Relaxed structures: Pm-3n Nb3Pt(100) on R-3m B6O(01-12)

1 cell of Nb3Pt(100) on 1 of B6O(01-12), with [001] along [01-1-1]; the film is strained by +4.1% and −0.6% in the plane and −1.0% along its normal. The learned potential PET-MAD placed the film on the substrate, for up to three pairs of terminations. DFT then relaxed up to 6 Å on each side of the interface, with the rest of the substrate held and the rest of the film rigid, and the same atoms of each slab alone.

The interface (60 B, 15 Nb, 10 O and 5 Pt atoms), relaxed in r2SCAN+rVV10:
90
Lattice="5.1304 0 0 0 5.3727 0 0 0 43.2" pbc="T T F"
B 0.871 2.69 6.507
B 2.248 1.88 6.768
B 2.247 3.498 6.774
O 0.12 0.002 7.08
B 0.741 1.202 7.433
B 0.742 4.173 7.433
B 3.31 2.689 7.869
B 4.955 2.688 7.9
B 2.32 1.252 8.369
B 2.316 4.124 8.372
O 2.938 0 8.824
B 0.782 1.81 9.134
B 0.781 3.564 9.136
B 2.293 2.687 9.384
B 3.664 0 10.116
B 0.052 0.896 10.346
B 0.05 4.478 10.348
O 2.999 2.687 10.699
B 3.636 1.412 11.139
B 3.636 3.961 11.139
B 0.977 0 11.577
B 2.665 0 11.61
B 0.006 1.412 12.047
B 0.006 3.961 12.047
O 0.632 2.686 12.496
B 3.597 0.89 12.838
B 3.597 4.483 12.838
B 5.115 0 13.087
B 1.341 2.686 13.806
B 2.858 1.796 14.055
B 2.858 3.576 14.055
O 0.693 0 14.396
B 1.319 1.275 14.845
B 1.319 4.098 14.845
B 0.348 2.686 15.316
B 3.791 2.686 15.283
B 2.819 1.275 15.753
B 2.819 4.098 15.753
O 3.445 0 16.202
B 1.28 1.796 16.544
B 1.28 3.576 16.544
B 2.797 2.686 16.793
B 4.154 0 17.512
B 0.541 0.89 17.761
B 0.541 4.483 17.761
O 3.507 2.686 18.103
B 4.132 1.412 18.552
B 4.132 3.961 18.552
B 1.473 0 18.989
B 3.161 0 19.022
B 0.502 1.412 19.459
B 0.502 3.961 19.459
O 1.115 2.686 19.923
B 4.091 0.889 20.244
B 4.092 4.485 20.244
B 0.482 0 20.503
B 1.822 2.687 21.236
B 3.349 1.805 21.448
B 3.35 3.569 21.447
O 1.196 0.001 21.81
B 1.82 1.272 22.273
B 1.82 4.102 22.272
B 4.302 2.686 22.674
B 0.854 2.688 22.769
B 3.361 1.262 23.116
B 3.361 4.11 23.115
O 4.02 0 23.49
B 1.839 1.756 24.017
B 1.841 3.619 24.017
B 3.343 2.687 24.206
Nb 0.754 0.002 25.517
Nb 3.254 0.008 25.501
Pt 4.724 2.689 25.807
Nb 2.141 2.688 26.615
Nb 4.64 1.32 28.115
Nb 4.64 4.047 28.118
Pt 2.056 5.371 28.063
Nb 2.091 2.687 29.249
Pt 4.649 2.68 30.627
Nb 0.802 5.371 30.631
Nb 3.379 5.367 30.63
Nb 2.082 2.689 31.873
Nb 4.646 1.342 33.198
Nb 4.646 4.029 33.201
Pt 2.084 5.371 33.158
Nb 2.084 2.683 34.42
Nb 0.817 0.001 35.647
Nb 3.361 0.004 35.644
Pt 4.652 2.685 35.749
Nb 2.089 2.687 36.828

The strained slab of Pm-3n Nb3Pt(100) alone (15 Nb and 5 Pt atoms), relaxed in r2SCAN+rVV10:
20
Lattice="5.1304 0 0 0 5.3727 0 0 0 25.6" pbc="T T F"
Nb 0.758 5.249 7.166
Nb 3.367 5.249 7.167
Pt 4.628 2.564 7.303
Nb 2.063 2.564 8.17
Pt 2.062 5.245 9.598
Nb 4.627 1.199 9.677
Nb 4.628 3.92 9.681
Nb 2.061 2.56 10.811
Pt 4.623 2.556 12.169
Nb 0.776 5.247 12.172
Nb 3.353 5.243 12.172
Nb 2.056 2.566 13.415
Nb 4.62 1.219 14.74
Nb 4.62 3.905 14.743
Pt 2.058 5.248 14.7
Nb 2.058 2.56 15.962
Nb 0.791 5.251 17.189
Nb 3.335 5.253 17.186
Pt 4.626 2.562 17.29
Nb 2.063 2.563 18.369

The interface (60 B, 15 Nb, 10 O and 5 Pt atoms), relaxed in r2SCAN+rVV10:
90
Lattice="5.1304 0 0 0 5.3727 0 0 0 43.2" pbc="T T F"
B 0.871 2.69 6.799
B 2.248 1.88 7.061
B 2.247 3.498 7.066
O 0.12 0.002 7.372
B 0.741 1.202 7.725
B 0.742 4.173 7.725
B 3.31 2.689 8.161
B 4.955 2.688 8.192
B 2.32 1.252 8.661
B 2.316 4.124 8.665
O 2.938 0 9.116
B 0.782 1.81 9.427
B 0.781 3.564 9.429
B 2.293 2.687 9.677
B 3.664 0 10.409
B 0.052 0.896 10.639
B 0.05 4.478 10.64
O 2.999 2.687 10.992
B 3.636 1.412 11.432
B 3.636 3.961 11.432
B 0.977 0 11.869
B 2.665 0 11.902
B 0.006 1.412 12.34
B 0.006 3.961 12.34
O 0.632 2.686 12.789
B 3.597 0.89 13.13
B 3.597 4.483 13.13
B 5.115 0 13.38
B 1.341 2.686 14.098
B 2.858 1.796 14.348
B 2.858 3.576 14.348
O 0.693 0 14.689
B 1.319 1.275 15.138
B 1.319 4.098 15.138
B 0.348 2.686 15.608
B 3.791 2.686 15.576
B 2.819 1.275 16.046
B 2.819 4.098 16.046
O 3.445 0 16.495
B 1.28 1.796 16.836
B 1.28 3.576 16.836
B 2.797 2.686 17.086
B 4.154 0 17.804
B 0.541 0.89 18.054
B 0.541 4.483 18.054
O 3.507 2.686 18.395
B 4.132 1.412 18.844
B 4.132 3.961 18.844
B 1.473 0 19.282
B 3.161 0 19.314
B 0.502 1.412 19.752
B 0.502 3.961 19.752
O 1.121 2.687 20.212
B 4.092 0.89 20.541
B 4.092 4.482 20.542
B 0.481 0 20.787
B 1.825 2.686 21.524
B 3.355 1.809 21.753
B 3.355 3.563 21.752
O 1.202 0.001 22.087
B 1.825 1.27 22.553
B 1.824 4.103 22.552
B 0.845 2.686 23.049
B 4.288 2.687 22.999
B 3.33 1.267 23.442
B 3.329 4.106 23.441
O 3.953 0 23.76
B 1.802 1.776 24.253
B 1.801 3.597 24.253
B 3.343 2.686 24.561
Nb 0.329 0.001 25.242
Pt 4.882 2.69 26.5
Nb 2.446 1.343 26.555
Nb 2.445 4.03 26.553
Nb 5.042 0.001 27.742
Nb 1.171 2.683 29.005
Nb 3.724 2.687 29.045
Pt 2.45 5.37 29.08
Nb 4.993 0 30.353
Nb 2.42 1.342 31.583
Pt 4.985 2.684 31.588
Nb 2.414 4.028 31.583
Nb 4.985 5.368 32.908
Nb 1.151 2.678 34.093
Nb 3.697 2.681 34.084
Pt 2.423 5.368 34.084
Nb 4.992 5.357 35.551
Nb 2.402 1.322 36.536
Pt 4.947 2.654 36.474
Nb 2.394 4.061 36.527

The strained slab of Pm-3n Nb3Pt(100) alone (15 Nb and 5 Pt atoms), relaxed in r2SCAN+rVV10:
20
Lattice="5.1304 0 0 0 5.3727 0 0 0 25.6" pbc="T T F"
Nb 0.251 5.067 7.184
Pt 0.253 2.573 8.246
Nb 2.819 1.346 8.364
Nb 2.817 4.1 8.378
Nb 0.253 5.308 9.596
Nb 1.548 2.68 10.831
Nb 4.09 2.68 10.832
Pt 2.818 0.014 10.913
Nb 0.251 0.023 12.2
Nb 2.818 1.343 13.41
Pt 0.253 2.684 13.415
Nb 2.812 4.028 13.41
Nb 0.252 5.368 14.735
Nb 1.549 2.679 15.919
Nb 4.095 2.681 15.911
Pt 2.821 5.368 15.911
Nb 0.26 5.357 17.378
Pt 0.215 2.654 18.301
Nb 2.8 1.323 18.363
Nb 2.792 4.061 18.354
